Relaxed surfaces of PrScO3 (Pnma)

Miller indices refer to the conventional cell with roughly a = 5.8 Å, b = 8.0 Å, c = 5.6 Å. A slab's termination, or an adsorbate's site, needn't be the most stable one. Unless it was free, the lattice is the bulk crystal's, which may come from another functional.

A (100) slab (24 O, 8 Pr and 8 Sc atoms), relaxed in r2SCAN:
40
Lattice="5.6186 0 0 0 8.0548 0 0 0 26.6298" pbc="T T F"
O 1.896 4.159 8.086
O 1.896 7.923 8.086
O 5.054 6.041 8.671
Pr 2.654 2.014 8.786
Sc 0.128 4.143 9.019
Sc 0.128 7.939 9.019
O 0.356 2.014 9.09
Pr 2.794 6.041 9.164
O 3.965 0.425 10.131
O 3.965 3.602 10.131
O 1.068 4.473 10.745
O 1.068 7.609 10.745
Pr 5.456 2.014 11.513
O 3.373 6.041 11.624
Sc 2.806 4.053 11.831
Sc 2.806 8.029 11.831
O 2.213 2.014 11.947
Pr 0.045 6.041 12.251
O 4.448 0.433 13.045
O 4.448 3.594 13.045
O 1.639 4.461 13.585
O 1.639 7.621 13.585
Pr 2.855 2.014 14.379
O 5.022 6.041 14.682
Sc 5.615 0.026 14.799
Sc 5.615 4.002 14.799
O 0.564 2.014 15.006
Pr 2.646 6.041 15.116
O 3.877 0.446 15.884
O 3.877 3.582 15.884
O 1.156 4.453 16.499
O 1.156 7.629 16.499
Pr 5.603 2.014 17.466
O 3.166 6.041 17.539
Sc 2.937 0.115 17.611
Sc 2.937 3.912 17.611
Pr 5.464 6.041 17.844
O 2.245 2.014 17.959
O 4.705 0.132 18.544
O 4.705 3.896 18.544

A (121) slab (48 O, 16 Pr and 16 Sc atoms), relaxed in r2SCAN:
80
Lattice="8.0835 0 0 -0.2729 11.4083 0 0 0 26.5872" pbc="T T F"
O 3.957 1.901 8.056
O 7.934 3.68 8.137
O 4.084 7.658 8.15
O 7.838 9.441 8.112
O 2.061 5.438 8.507
Pr 2.064 3.003 8.891
Pr 5.948 2.896 8.978
Sc 0.112 5.468 9.041
Sc -0.136 11.153 9.029
Sc 4.165 0.18 9.061
O 6.271 0.518 9.139
Sc 3.945 5.9 9.085
Pr 2.096 8.549 9.127
O 1.97 10.908 9.126
Pr 6.124 8.335 9.186
O 6.077 5.72 9.358
O 0.234 7.364 10.046
O 3.848 4.006 10.131
O 4.414 9.751 10.148
O 0.718 1.579 10.238
O 3.418 6.939 10.699
O 3.949 1.068 10.847
O 0.419 4.568 10.81
O 7.671 10.259 10.805
O 6.215 2.776 11.314
Pr 1.957 0.082 11.73
Pr 6.115 0.151 11.672
O 6.059 7.912 11.758
Sc 4.056 8.572 11.838
Sc 0.161 2.789 11.871
Sc 4.203 2.879 11.89
Pr 6.433 5.557 11.907
Sc -0.015 8.474 11.854
O 1.996 9.101 11.852
Pr 2.241 5.491 12.105
O 2.186 2.918 12.437
O 4.464 4.69 12.911
O 7.935 1.062 12.98
O 0.434 6.768 12.986
O 4.595 10.141 13.11
O 7.667 4.06 13.477
O 4.599 1.731 13.607
O 3.744 7.433 13.601
O 7.797 9.511 13.676
O 1.992 11.283 14.15
Pr 1.937 8.709 14.482
Sc 4.29 0.004 14.716
O 2.182 5.099 14.735
Sc 0.122 5.629 14.749
Sc 4.193 5.727 14.734
Pr 5.828 8.643 14.68
Sc -0.024 11.322 14.697
O 6.203 6.289 14.829
Pr 6.42 2.642 14.916
Pr 2.494 2.711 14.857
O 6.319 0.016 15.273
O 0.502 1.725 15.74
O 4.591 3.941 15.782
O 3.76 9.633 15.777
O 0.76 7.261 15.888
O 3.733 1.213 16.349
O 7.848 4.45 16.44
O 3.944 6.836 16.541
O 0.33 10.195 16.456
O 6.185 8.48 17.229
O 6.264 2.274 17.448
Pr 6.138 5.866 17.401
Sc 0.286 2.613 17.526
O 2.208 3.292 17.461
Pr 2.083 5.652 17.461
Sc 0.233 8.3 17.502
Sc 4.066 8.732 17.546
Sc 4.315 3.047 17.558
Pr 6.314 11.305 17.61
Pr 2.114 11.198 17.697
O 2.117 8.762 18.08
O 0.094 6.543 18.437
O 4.328 10.521 18.45
O 0.494 0.891 18.531
O 4.424 4.76 18.475

A (001) slab (24 O, 8 Pr and 8 Sc atoms), relaxed in r2SCAN:
40
Lattice="5.8116 0 0 0 8.0548 0 0 0 26.2546" pbc="T T F"
O 4.885 0.147 8.068
O 4.885 3.881 8.068
O 3.024 6.041 8.531
Pr 0.156 2.014 8.869
Sc 3.069 4.067 8.949
Pr 5.527 6.041 8.917
Sc 3.069 8.015 8.949
O 2.597 2.014 9.151
O 1.203 4.435 10.076
O 1.203 7.647 10.076
O 4.007 4.395 10.68
O 4.007 7.687 10.68
O 5.527 2.014 11.113
Pr 2.53 6.041 11.592
Sc 5.796 0.004 11.736
Sc 5.796 4.024 11.736
Pr 3.154 2.014 11.764
O 0.161 6.041 12.304
O 1.665 0.501 12.877
O 1.665 3.526 12.877
O 4.571 0.501 13.378
O 4.571 3.526 13.378
O 3.066 6.041 13.951
Sc 2.89 0.004 14.518
Pr 0.248 2.014 14.49
Sc 2.89 4.024 14.518
Pr 5.435 6.041 14.663
O 2.622 2.014 15.142
O 1.102 4.395 15.574
O 1.102 7.687 15.574
O 4.109 4.435 16.179
O 4.109 7.647 16.179
O 5.502 2.014 17.104
Sc 0.164 4.067 17.306
Pr 2.621 6.041 17.338
Sc 0.164 8.015 17.306
Pr 3.062 2.014 17.386
O 0.119 6.041 17.724
O 1.979 0.147 18.187
O 1.979 3.881 18.187

A (140) slab (72 O, 24 Pr and 24 Sc atoms), relaxed in r2SCAN:
120
Lattice="5.6186 0 0 0 24.6023 0 0 0 26.3238" pbc="T T F"
O 4.768 2.571 7.846
O 1.619 5.57 7.978
O 5.254 10.79 8.036
O 1.011 15.058 7.964
O 3.667 17.49 7.996
O 0.363 23.028 7.977
Sc 0.119 4.293 8.086
Sc 5.443 16.635 8.181
Pr 3.03 10.751 8.317
Pr 2.582 22.57 8.275
O 4.064 20.714 8.672
Pr 0.009 0.638 8.81
O 2.291 0.872 8.918
O 4.265 5.277 8.905
Sc 2.828 6.825 8.904
O 3.282 12.97 8.898
Sc 2.857 19.095 8.912
O 1.077 17.909 9.017
O 1.939 8.758 9.056
Pr 0.01 13.229 9.081
Pr 3.093 3.221 9.606
O 1.547 20.743 9.642
O 4.519 7.953 9.707
Sc 0.154 9.613 9.665
Pr 2.534 15.952 9.678
Sc 5.44 21.919 9.67
O 4.848 15.638 9.833
O 0.75 3.683 9.907
O 3.923 23.273 9.931
O 1.194 11.423 10.178
O 3.979 10.685 10.562
O 4.512 1.407 10.745
O 3.363 18.408 10.716
O 1.184 23.402 10.681
Sc 2.803 0.192 10.817
Pr 5.572 6.076 10.782
O 2.292 6.45 10.809
Sc 2.787 12.5 10.875
O 1.587 14.191 10.965
Pr 0.079 18.848 10.976
Pr 2.966 8.738 11.545
O 4.501 13.383 11.61
O 5 21.095 11.613
Sc 0.078 2.888 11.75
O 4.006 4.138 11.661
O 1.672 1.566 11.809
O 0.61 9.142 11.766
Sc 5.554 15.167 11.773
Pr 2.663 21.607 11.788
O 1.096 16.931 11.906
Pr 5.581 11.421 12.516
O 3.37 23.826 12.602
Sc 2.853 5.578 12.697
O 4.457 6.903 12.695
O 3.943 16.138 12.694
Sc 2.776 17.845 12.681
Pr 0.054 24.311 12.669
O 1.19 4.317 12.773
O 2.238 11.995 12.824
O 1.635 19.671 12.817
O 5.048 1.95 13.5
O 4.444 18.876 13.507
O 1.648 7.042 13.629
Sc 0.044 8.367 13.626
O 3.999 9.628 13.551
Sc 5.585 20.702 13.643
O 1.134 22.409 13.63
Pr 2.863 14.237 13.654
O 0.561 14.721 13.721
Pr 2.772 2.524 13.807
O 3.905 21.616 14.418
O 4.481 12.379 14.515
Pr 5.472 16.941 14.536
O 3.419 4.803 14.558
Sc 2.887 11.057 14.574
Sc 2.745 23.381 14.551
O 1.692 0.562 14.713
O 1.197 9.808 14.663
O 2.191 17.453 14.711
Pr 0.157 5.207 14.779
Pr 2.888 19.7 15.348
Sc 5.597 1.446 15.449
O 4.396 24.357 15.358
O 5.102 7.495 15.514
Pr 2.763 7.869 15.542
Sc 5.612 13.754 15.507
O 1.702 12.538 15.579
O 3.994 15.146 15.643
O 0.553 20.139 15.608
O 1.17 3.26 15.762
O 4.003 2.522 16.145
O 3.56 10.262 16.417
O 1.114 15.274 16.392
O 2.039 22.909 16.491
O 1.71 5.992 16.617
Pr 5.343 22.596 16.645
Sc 2.964 4.332 16.658
Pr 0.283 10.724 16.718
Sc 2.631 16.628 16.654
O 4.356 17.804 16.681
Pr 2.819 0.717 17.242
O 4.748 5.187 17.267
O 3.886 20.639 17.307
O 0.473 0.975 17.426
Sc 0.019 7.12 17.42
O 1.456 8.668 17.419
O 5.1 13.073 17.405
Sc 0.048 19.453 17.412
Pr 2.818 13.307 17.514
O 1.255 17.833 17.651
Pr 0.221 3.194 18.007
Pr 5.391 15.978 18.049
Sc 2.634 21.913 18.143
Sc 2.928 9.652 18.238
O 2.445 3.155 18.288
O 4.429 8.375 18.346
O 3.173 15.52 18.347
O 0.858 21.057 18.328
O 3.82 23.489 18.359
O 1.959 11.375 18.478
